Relaxed crystal structures

HfRu3C (Pm-3m), relaxed in r2SCAN:
{"group": "Pm-3m", "cell": {"a": 4.06}, "sites": [["Ru", "3c", 0, 0.5, 0.5], ["Hf", "1a", 0, 0, 0], ["C", "1b", 0.5, 0.5, 0.5]]}

HfIr3B (Pm-3m), relaxed in r2SCAN:
{"group": "Pm-3m", "cell": {"a": 4.137}, "sites": [["Ir", "3c", 0, 0.5, 0.5], ["Hf", "1a", 0, 0, 0], ["B", "1b", 0.5, 0.5, 0.5]]}

LuIr3B (Pm-3m), relaxed in SCAN:
{"group": "Pm-3m", "cell": {"a": 4.137}, "sites": [["Ir", "3c", 0, 0.5, 0.5], ["Lu", "1a", 0, 0, 0], ["B", "1b", 0.5, 0.5, 0.5]]}

ScRh3C (Pm-3m), relaxed in SCAN:
{"group": "Pm-3m", "cell": {"a": 4.055}, "sites": [["Rh", "3c", 0, 0.5, 0.5], ["Sc", "1a", 0, 0, 0], ["C", "1b", 0.5, 0.5, 0.5]]}

HfIr3H (Pm-3m), relaxed in SCAN:
{"group": "Pm-3m", "cell": {"a": 3.956}, "sites": [["Ir", "3c", 0, 0.5, 0.5], ["Hf", "1a", 0, 0, 0], ["H", "1b", 0.5, 0.5, 0.5]]}

HfIr3H (Pm-3m), relaxed in r2SCAN:
{"group": "Pm-3m", "cell": {"a": 3.989}, "sites": [["Ir", "3c", 0, 0.5, 0.5], ["Hf", "1a", 0, 0, 0], ["H", "1b", 0.5, 0.5, 0.5]]}

TaIr3H (Pm-3m), relaxed in SCAN:
{"group": "Pm-3m", "cell": {"a": 3.922}, "sites": [["Ir", "3c", 0, 0.5, 0.5], ["Ta", "1a", 0, 0, 0], ["H", "1b", 0.5, 0.5, 0.5]]}

ScIr3H (Pm-3m), relaxed in SCAN:
{"group": "Pm-3m", "cell": {"a": 3.941}, "sites": [["Ir", "3c", 0, 0.5, 0.5], ["Sc", "1a", 0, 0, 0], ["H", "1b", 0.5, 0.5, 0.5]]}

ScOs3C (Pm-3m), relaxed in r2SCAN:
{"group": "Pm-3m", "cell": {"a": 4.081}, "sites": [["Os", "3c", 0, 0.5, 0.5], ["Sc", "1a", 0, 0, 0], ["C", "1b", 0.5, 0.5, 0.5]]}

HfIr3H (P4mm), relaxed in r2SCAN:
{"group": "P4mm", "cell": {"a": 3.989, "c": 3.996}, "sites": [["Hf", "1a", 0, 0, 0], ["Ir", "1b", 0.5, 0.5, -0.0026], ["Ir", "2c", 0.5, 0, 0.5035], ["H", "1b", 0.5, 0.5, 0.4509]]}

HfIr3H (P4/mmm), relaxed in r2SCAN:
{"group": "P4/mmm", "cell": {"a": 3.928, "c": 4.113}, "sites": [["Hf", "1a", 0, 0, 0], ["Ir", "1c", 0.5, 0.5, 0], ["Ir", "2e", 0, 0.5, 0.5], ["H", "1b", 0, 0, 0.5]]}

HfIr3H (R3m), relaxed in r2SCAN:
{"group": "R3m", "cell": {"a": 5.705, "c": 6.884}, "sites": [["Hf", "3a", 0, 0, 0], ["Ir", "9b", 0.1752, -0.1752, 0.3378], ["H", "3a", 0, 0, 0.315]]}
